Relaxed crystal structures

Tl2CaO2 (R-3m), relaxed in r2SCAN:
{"group": "R-3m", "cell": {"a": 3.471, "c": 28.202}, "sites": [["Ca", "3a", 0, 0, 0], ["Tl", "6c", 0, 0, 0.2312], ["O", "6c", 0, 0, 0.3793]]}

Tl2Ca8O9 (R-3m), relaxed in r2SCAN:
{"group": "R-3m", "cell": {"a": 3.408, "c": 86.56}, "sites": [["O", "3a", 0, 0, 0], ["Ca", "6c", 0, 0, 0.6826], ["O", "6c", 0, 0, 0.3652], ["Ca", "6c", 0, 0, 0.0478], ["O", "6c", 0, 0, 0.7304], ["Ca", "6c", 0, 0, 0.4131], ["O", "6c", 0, 0, 0.0957], ["Ca", "6c", 0, 0, 0.7783], ["O", "6c", 0, 0, 0.4601], ["Tl", "6c", 0, 0, 0.1453]]}

Ca4MnO5 (R-3m), relaxed in r2SCAN:
{"group": "R-3m", "cell": {"a": 3.346, "c": 40.615}, "sites": [["Mn", "3a", 0, 0, 0], ["O", "6c", 0, 0, 0.6966], ["Ca", "6c", 0, 0, 0.397], ["O", "6c", 0, 0, 0.098], ["Ca", "6c", 0, 0, 0.799], ["O", "3b", 0, 0, 0.5]]}

Ca4PbO5 (R-3m), relaxed in r2SCAN:
{"group": "R-3m", "cell": {"a": 3.437, "c": 42.637}, "sites": [["Pb", "3a", 0, 0, 0], ["O", "6c", 0, 0, 0.7059], ["Ca", "6c", 0, 0, 0.4033], ["O", "6c", 0, 0, 0.1023], ["Ca", "6c", 0, 0, 0.8011], ["O", "3b", 0, 0, 0.5]]}

Na2Ca8O9 (R-3m), relaxed in r2SCAN:
{"group": "R-3m", "cell": {"a": 3.432, "c": 76.754}, "sites": [["O", "3a", 0, 0, 0], ["Ca", "6c", 0, 0, 0.3512], ["O", "6c", 0, 0, 0.7025], ["Ca", "6c", 0, 0, 0.0537], ["O", "6c", 0, 0, 0.405], ["Ca", "6c", 0, 0, 0.7562], ["O", "6c", 0, 0, 0.1074], ["Ca", "6c", 0, 0, 0.4587], ["O", "6c", 0, 0, 0.8098], ["Na", "6c", 0, 0, 0.1553]]}

K2Ca8O9 (R-3m), relaxed in r2SCAN:
{"group": "R-3m", "cell": {"a": 3.428, "c": 91.5}, "sites": [["O", "3a", 0, 0, 0], ["Ca", "6c", 0, 0, 0.3484], ["O", "6c", 0, 0, 0.6967], ["Ca", "6c", 0, 0, 0.0452], ["O", "6c", 0, 0, 0.3934], ["Ca", "6c", 0, 0, 0.7419], ["O", "6c", 0, 0, 0.09], ["Ca", "6c", 0, 0, 0.4388], ["O", "6c", 0, 0, 0.7865], ["K", "6c", 0, 0, 0.1362]]}

Tl2Ca8O9 (R-3m), relaxed in r2SCAN:
{"group": "R-3m", "cell": {"a": 3.392, "c": 87.499}, "sites": [["O", "3a", 0, 0, 0], ["Ca", "6c", 0, 0, 0.6825], ["O", "6c", 0, 0, 0.365], ["Ca", "6c", 0, 0, 0.0474], ["O", "6c", 0, 0, 0.7299], ["Ca", "6c", 0, 0, 0.4124], ["O", "6c", 0, 0, 0.0949], ["Ca", "6c", 0, 0, 0.7774], ["O", "6c", 0, 0, 0.4598], ["Tl", "6c", 0, 0, 0.8121]]}

CaNb2O4 (Pmc21), relaxed in r2SCAN:
{"group": "Pmc2_1", "cell": {"a": 5.936, "b": 5.839, "c": 5.088}, "sites": [["Ca", "2a", 0, 0.1811, 0], ["Nb", "2b", 0.5, 0.1274, 0.6535], ["Nb", "2b", 0.5, 0.6247, 0.6576], ["O", "4c", 0.2743, 0.1175, 0.321], ["O", "4c", 0.2855, 0.6226, 0.3234]]}
